Relaxed structures: Fm-3m Au(110) on Im-3 IrAs3(110)

4 cells of Au(110) on 1 of IrAs3(110), with [1-11] along [1-1-1]; the film is strained by +3.3% and +3.3% in the plane and −3.3% along its normal. The learned potential PET-MAD placed the film on the substrate, for up to three pairs of terminations. DFT then relaxed up to 6 Å on each side of the interface, with the rest of the substrate held and the rest of the film rigid, and the same atoms of each slab alone.

The interface (48 As, 32 Au and 16 Ir atoms), relaxed in r2SCAN+rVV10:
96
Lattice="7.3547 0 0 -2.4516 6.9341 0 0 0 48" pbc="T T F"
Ir 3.688 0.1 6.875
As 2.456 2.018 7.387
As 4.208 3.751 7.454
As 0.09 5.174 7.707
As 6.2 2.348 8.704
As 4.979 0.222 8.771
As -1.398 6.207 9.449
Ir 1.21 1.759 9.517
Ir 3.728 5.164 9.542
As 1.498 4.181 9.592
As 3.383 1.268 10.501
As 4.817 3.272 10.552
As 0.047 5.165 11.323
As 0.03 1.555 11.673
As 3.457 6.378 11.682
Ir 3.677 0 12.562
Ir -1.226 3.467 12.562
As 1.458 0.552 13.434
As 4.869 5.375 13.434
As 4.869 1.758 13.778
As 0.035 3.666 14.65
As 1.458 5.679 14.65
As 3.445 2.765 15.522
As 6.362 0.702 15.607
Ir 1.226 1.734 15.565
Ir 3.677 5.2 15.565
As -1.458 4.722 16.479
As -0.035 6.735 16.479
As 4.938 1.709 17.351
As 0.993 2.915 17.695
As 2.486 5.026 17.695
Ir 3.677 0 18.567
Ir -1.226 3.467 18.567
As 2.417 1.908 19.439
As 3.91 4.019 19.439
As -0.035 5.225 19.784
As 4.938 0.199 20.655
As 6.362 2.212 20.655
As -1.458 6.232 21.527
Ir 1.226 1.734 21.57
As 1.458 4.169 21.612
Ir 3.677 5.2 21.57
As 3.445 1.255 22.484
As 4.869 3.268 22.484
As 0.035 5.176 23.356
As 0.035 1.559 23.7
As 3.445 6.382 23.7
Ir 3.677 0 24.572
Ir -1.226 3.467 24.572
As 4.861 5.382 25.442
As 1.452 0.549 25.452
As 4.877 1.752 25.796
As 0.06 3.647 26.648
As 1.471 5.661 26.663
As 3.416 2.794 27.475
Ir 1.232 1.713 27.586
Ir 3.675 5.206 27.575
As 6.352 0.72 27.659
As -1.434 4.769 28.389
As -0.005 6.723 28.462
As 4.96 1.943 29.374
As 1.031 2.798 29.825
As 2.674 4.761 29.871
Ir -1.113 3.664 30.424
Au 0.737 6.023 30.8
Au 3.221 2.747 31.374
Au -1.963 6.211 31.469
Au 5.462 0.879 31.568
Au 0.405 2.206 32.563
Au 2.855 5.414 32.788
Au 2.686 0.52 32.986
Au 5.329 3.772 32.972
Au 0.375 4.76 34.05
Au 2.768 3.018 34.245
Au 5.248 1.22 34.272
Au -2.158 6.472 34.254
Au 0.313 2.193 35.516
Au 2.73 5.6 35.594
Au 2.743 0.406 35.674
Au 5.237 3.888 35.666
Au 5.198 1.298 37.018
Au 2.746 3.031 37.018
Au 0.295 4.765 37.018
Au -2.157 6.498 37.018
Au 2.746 0.429 38.35
Au 0.294 2.163 38.35
Au 5.197 3.897 38.35
Au 2.746 5.63 38.35
Au 5.199 1.292 39.956
Au 2.747 3.026 39.956
Au 0.296 4.76 39.956
Au -2.156 6.493 39.956
Au 2.749 0.425 41.079
Au 0.298 2.159 41.079
Au 5.201 3.892 41.079
Au 2.749 5.626 41.079

The slab of Im-3 IrAs3(110) alone (48 As and 16 Ir atoms), relaxed in r2SCAN+rVV10:
64
Lattice="7.3547 0 0 -2.4516 6.9341 0 0 0 38.4" pbc="T T F"
Ir 3.688 0.1 7.509
As 2.456 2.018 8.021
As 4.208 3.751 8.088
As 0.09 5.174 8.341
As 6.2 2.348 9.339
As 4.979 0.222 9.405
As -1.398 6.207 10.084
Ir 1.21 1.759 10.152
As 1.498 4.181 10.226
Ir 3.728 5.164 10.177
As 3.383 1.268 11.136
As 4.817 3.272 11.187
As 0.047 5.165 11.958
As 0.03 1.555 12.307
As 3.457 6.378 12.317
Ir 3.677 0 13.197
Ir -1.226 3.467 13.197
As 1.458 0.552 14.069
As 4.869 5.375 14.069
As 4.869 1.758 14.413
As 0.035 3.666 15.285
As 1.458 5.679 15.285
As 6.362 0.702 16.242
Ir 1.226 1.734 16.199
As 3.445 2.765 16.157
Ir 3.677 5.2 16.199
As -1.458 4.722 17.114
As -0.035 6.735 17.114
As 4.938 1.709 17.986
As 0.993 2.915 18.33
As 2.486 5.026 18.33
Ir 3.677 0 19.202
Ir -1.226 3.467 19.202
As 2.417 1.908 20.074
As 3.91 4.019 20.074
As -0.035 5.225 20.418
As 4.938 0.199 21.29
As 6.362 2.212 21.29
Ir 1.226 1.734 22.204
As 1.458 4.169 22.247
Ir 3.677 5.2 22.204
As -1.458 6.232 22.162
As 3.445 1.255 23.119
As 4.869 3.268 23.119
As 0.035 5.176 23.991
As 0.035 1.559 24.335
As 3.445 6.382 24.335
Ir 3.677 0 25.207
Ir -1.226 3.467 25.207
As 1.449 0.553 26.105
As 4.864 5.388 26.095
As 4.852 1.773 26.447
As 1.462 5.637 27.228
As 0.045 3.604 27.291
As 3.433 2.81 28.191
Ir 3.613 5.25 28.247
Ir 1.242 1.725 28.272
As 6.308 0.757 28.35
As -1.47 4.756 29.055
As 0.134 6.624 29.078
As 4.818 1.842 30.074
As 2.131 5.268 30.301
As 1.052 2.946 30.446
Ir -1.156 3.505 30.947

The strained slab of Fm-3m Au(110) alone (32 Au atoms), relaxed in r2SCAN+rVV10:
32
Lattice="7.3547 0 0 -2.4516 6.9341 0 0 0 23.04" pbc="T T F"
Au 5.213 1.276 6.786
Au 2.762 3.009 6.786
Au 0.31 4.743 6.786
Au -2.142 6.477 6.786
Au 2.761 0.409 7.943
Au 0.309 2.143 7.943
Au 5.213 3.876 7.943
Au 2.761 5.61 7.943
Au 5.21 1.276 9.514
Au 2.758 3.01 9.514
Au 0.306 4.743 9.514
Au -2.145 6.477 9.514
Au 2.758 0.409 10.798
Au 0.306 2.143 10.798
Au 5.209 3.876 10.798
Au 2.758 5.61 10.798
Au 5.209 1.276 12.245
Au 2.757 3.01 12.245
Au 0.306 4.743 12.245
Au -2.146 6.477 12.245
Au 2.757 0.407 13.577
Au 0.305 2.141 13.577
Au 5.208 3.875 13.577
Au 2.757 5.608 13.577
Au 5.21 1.271 15.184
Au 2.758 3.004 15.184
Au 0.307 4.738 15.184
Au -2.145 6.471 15.184
Au 2.76 0.404 16.307
Au 0.309 2.137 16.307
Au 5.212 3.87 16.307
Au 2.761 5.604 16.307

The interface (48 As, 32 Au and 16 Ir atoms), relaxed in r2SCAN+rVV10:
96
Lattice="7.3547 0 0 -2.4516 6.9341 0 0 0 48" pbc="T T F"
Ir 3.681 5.108 6.91
As 1.724 3.835 6.976
As 3.158 1.511 7.692
As 4.76 3.237 7.735
As 0.355 4.961 8.573
As 0.091 1.532 8.673
As 3.431 6.472 8.804
Ir 3.649 0.026 9.668
Ir -1.178 3.45 9.684
As 1.409 0.552 10.505
As 4.884 5.376 10.527
As 4.877 1.761 10.881
As 0.047 3.671 11.767
As 1.456 5.69 11.756
As 3.445 2.765 12.611
As 6.362 0.702 12.696
Ir 1.226 1.734 12.654
Ir 3.677 5.2 12.654
As -1.458 4.722 13.568
As -0.035 6.735 13.568
As 4.938 1.709 14.44
As 0.993 2.915 14.784
As 2.486 5.026 14.784
Ir 3.677 0 15.656
Ir -1.226 3.467 15.656
As 2.417 1.908 16.528
As 3.91 4.019 16.528
As -0.035 5.225 16.872
As 4.938 0.199 17.744
As 6.362 2.212 17.744
As -1.458 6.232 18.616
Ir 1.226 1.734 18.659
As 1.458 4.169 18.701
Ir 3.677 5.2 18.659
As 3.445 1.255 19.573
As 4.869 3.268 19.573
As 0.035 5.176 20.445
As 0.035 1.559 20.789
As 3.445 6.382 20.789
Ir 3.677 0 21.661
Ir -1.226 3.467 21.661
As 1.458 0.552 22.533
As 4.869 5.375 22.533
As 4.869 1.758 22.878
As 0.035 3.666 23.75
As 1.458 5.679 23.75
As 3.445 2.765 24.621
As 6.362 0.702 24.706
Ir 1.226 1.734 24.664
Ir 3.677 5.2 24.664
As -1.46 4.728 25.562
As -0.033 6.74 25.556
As 4.976 1.701 26.473
As 0.952 2.924 26.797
As 2.453 5.007 26.779
Ir 1.229 6.925 27.643
Ir -1.247 3.532 27.678
As 2.463 1.941 28.488
As 3.853 3.943 28.481
As -0.383 5.509 28.833
As 0.178 0.158 29.34
As 4.896 0.015 29.781
As -0.76 2.9 30.075
Ir 1.333 1.868 30.578
Au 3.018 4.581 30.727
Au 4.298 2.023 31.14
Au 0.169 4.978 31.31
Au 4.992 6.477 31.75
Au 2.463 0.66 32.837
Au -0.049 2.349 32.923
Au 4.736 4.038 32.978
Au 2.307 5.857 33
Au 4.82 1.518 34.223
Au 2.313 3.218 34.239
Au -0.146 4.981 34.215
Au 4.776 6.734 34.39
Au 2.329 0.674 35.666
Au -0.157 2.446 35.687
Au 4.764 4.124 35.708
Au 2.276 5.873 35.722
Au 4.741 1.554 37.086
Au 2.29 3.288 37.086
Au -0.162 5.021 37.086
Au 4.741 6.755 37.086
Au 2.289 0.686 38.418
Au -0.162 2.42 38.418
Au 4.741 4.153 38.418
Au 2.289 5.886 38.418
Au 4.742 1.549 40.024
Au 2.291 3.283 40.024
Au -0.161 5.016 40.024
Au 4.742 6.75 40.024
Au 2.293 0.682 41.147
Au -0.159 2.415 41.147
Au 4.745 4.149 41.147
Au 2.293 5.883 41.147

The slab of Im-3 IrAs3(110) alone (48 As and 16 Ir atoms), relaxed in r2SCAN+rVV10:
64
Lattice="7.3547 0 0 -2.4516 6.9341 0 0 0 36" pbc="T T F"
Ir 3.681 5.108 6.51
As 1.724 3.835 6.575
As 3.158 1.511 7.292
As 4.76 3.237 7.334
As 0.355 4.961 8.172
As 0.091 1.532 8.272
As 3.431 6.472 8.403
Ir 3.649 0.026 9.268
Ir -1.178 3.45 9.283
As 1.409 0.552 10.105
As 4.884 5.376 10.126
As 4.877 1.761 10.48
As 0.047 3.671 11.366
As 1.456 5.69 11.355
As 3.445 2.765 12.21
As 6.362 0.702 12.295
Ir 1.226 1.734 12.253
Ir 3.677 5.2 12.253
As -1.458 4.722 13.167
As -0.035 6.735 13.167
As 4.938 1.709 14.039
As 0.993 2.915 14.384
As 2.486 5.026 14.384
Ir 3.677 0 15.255
Ir -1.226 3.467 15.255
As 2.417 1.908 16.127
As 3.91 4.019 16.127
As -0.035 5.225 16.472
As 4.938 0.199 17.344
As 6.362 2.212 17.344
As -1.458 6.232 18.216
Ir 1.226 1.734 18.258
As 1.458 4.169 18.3
Ir 3.677 5.2 18.258
As 3.445 1.255 19.172
As 4.869 3.268 19.172
As 0.035 5.176 20.044
As 0.035 1.559 20.389
As 3.445 6.382 20.389
Ir 3.677 0 21.26
Ir -1.226 3.467 21.26
As 1.458 0.552 22.132
As 4.869 5.375 22.132
As 4.869 1.758 22.477
As 0.035 3.666 23.349
As 1.458 5.679 23.349
As 3.445 2.765 24.221
As 6.362 0.702 24.305
Ir 1.226 1.734 24.263
Ir 3.677 5.2 24.263
As -1.461 4.746 25.183
As -0.005 6.744 25.188
As 4.958 1.773 26.041
As 0.921 2.885 26.418
As 2.432 4.866 26.36
Ir 1.315 6.923 27.248
Ir 6.096 3.552 27.302
As 2.325 1.773 28.112
As 3.92 6.542 28.115
As 3.862 4.03 28.195
As -0.388 5.612 28.505
Ir 0.77 0.558 29.368
As 6.443 2.294 29.431
As 4.763 0.471 29.673
